Relaxed point defects in BiNb3O16Na11Ag (Cm)

Each is one defect in a periodic cell, named by the atoms that it adds and removes. Nearby atoms may have rearranged, and its site needn't be the most stable one. Unless it was free, the lattice is the bulk crystal's, which may come from another functional.

One O vacancy (Ag4Bi4Na44Nb12O63), relaxed in r2SCANh:
127
Lattice="0 -12.9788 0 9.2195 6.4894 6.5834 -9.3343 -6.4894 6.5475" pbc="T T T"
O -0.944 -12.979 1.337
O -1.07 -9.97 1.372
O -1.07 -3.008 1.372
O -1.589 -6.489 1.552
Na 1.193 -9.618 1.684
Na 1.233 -6.489 1.669
Na 1.193 -3.36 1.684
Nb 1.175 0 1.764
O -3.56 -7.937 2.919
O -3.56 -5.041 2.919
O 1.035 -11.526 2.966
O 1.035 -1.453 2.966
Na -1.196 -8.11 3.237
Na -1.196 -4.869 3.237
Na 3.442 -1.683 3.224
Na 3.442 1.683 3.224
Na -1.199 -11.153 3.254
Na 3.45 -8.138 3.343
Na 3.45 -4.841 3.343
Na -1.199 -1.825 3.254
O -3.481 -14.527 3.363
O -3.481 -11.431 3.363
O 1.093 -7.995 3.463
O 1.093 -4.984 3.463
Bi -3.35 -12.979 4.776
Na -3.504 -9.653 4.849
Na -3.504 -3.326 4.849
Na 1.134 -9.781 4.894
Ag -3.697 -6.489 4.917
Bi 1.145 -6.489 4.861
Na 5.767 -3.33 4.87
Na 1.134 -3.198 4.894
Ag 1.074 0 4.887
Bi 5.779 0 4.865
Na 5.767 3.33 4.87
O -6.075 -6.489 4.971
O 3.185 -6.489 4.988
Ag 5.574 -6.489 4.96
O -5.74 -15.939 5.167
O -5.457 -12.979 5.158
O -5.74 -10.019 5.167
O 3.483 -10.041 5.175
O -1.15 -9.457 5.177
O -1.001 -6.489 5.166
O -1.15 -3.522 5.177
O 3.483 -2.938 5.175
O 3.625 0 5.166
O -8.349 -18.089 6.586
Nb -5.814 -14.743 6.607
O -7.706 -14.527 6.582
O -7.706 -11.43 6.582
O 1.464 -11.427 6.583
Nb -5.814 -11.215 6.607
Nb -1.274 -8.22 6.598
Na -5.797 -8.106 6.571
Na 3.484 -8.115 6.577
O 6.151 -8.07 6.604
O -3.135 -8.047 6.603
O -8.349 -7.869 6.586
O 0.921 -7.874 6.585
O 0.921 -5.105 6.585
Na -5.797 -4.873 6.571
O -3.135 -4.932 6.603
Na 3.484 -4.864 6.577
O 6.151 -4.908 6.604
Nb -1.274 -4.759 6.598
Nb 8.013 -4.735 6.588
Nb 3.352 -1.735 6.595
O 1.464 -1.552 6.583
Na 8.167 -1.604 6.573
O 5.534 -1.382 6.586
O 5.534 1.382 6.586
Na 8.167 1.604 6.573
Nb 3.352 1.735 6.595
Nb 8.013 4.735 6.588
Na -1.209 -11.284 6.652
Na -1.209 -1.695 6.652
O -3.748 -14.457 6.766
O -3.748 -11.5 6.766
O -5.631 -12.979 7.933
O -0.996 -6.489 7.888
O 3.618 0 7.891
O -5.809 -15.99 7.999
O -5.809 -9.967 7.999
O 3.463 -10.021 7.981
O -1.142 -9.437 7.993
O -1.142 -3.542 7.993
O 3.463 -2.958 7.981
O -1.624 -12.979 8.07
O -6.304 -6.489 8.146
O 3.02 -6.489 8.138
Na -3.555 -6.489 8.242
Na 5.726 -6.489 8.221
Na 5.742 -3.331 8.248
Na 1.069 0 8.248
Na 5.742 3.331 8.248
Nb -3.508 -12.979 8.325
Na 1.115 -9.831 8.28
Na -3.529 -9.654 8.287
Nb 1.168 -6.489 8.328
Na -3.529 -3.325 8.287
Na 1.115 -3.148 8.28
Nb 5.779 0 8.322
O 1.043 -7.937 9.506
O 1.043 -5.042 9.506
O -3.589 -14.41 9.565
O -3.589 -11.547 9.565
Na -1.254 -11.345 9.813
Na 3.438 -8.116 9.844
Na 3.438 -4.863 9.844
Na -1.254 -1.634 9.813
Na -1.242 -8.148 9.917
Na -1.242 -4.831 9.917
Na 3.388 -1.672 9.92
Na 3.388 1.672 9.92
O 1.049 -11.471 10.035
O -3.6 -7.995 10.018
O -3.6 -4.984 10.018
O 1.049 -1.507 10.035
Bi 1.099 0 11.431
Na 1.117 -9.644 11.461
O -1.509 -6.489 11.535
Ag 0.96 -6.489 11.515
Na 1.117 -3.335 11.461
O -1.033 -12.979 11.739
O -1.181 -10.031 11.712
O -1.181 -2.947 11.712
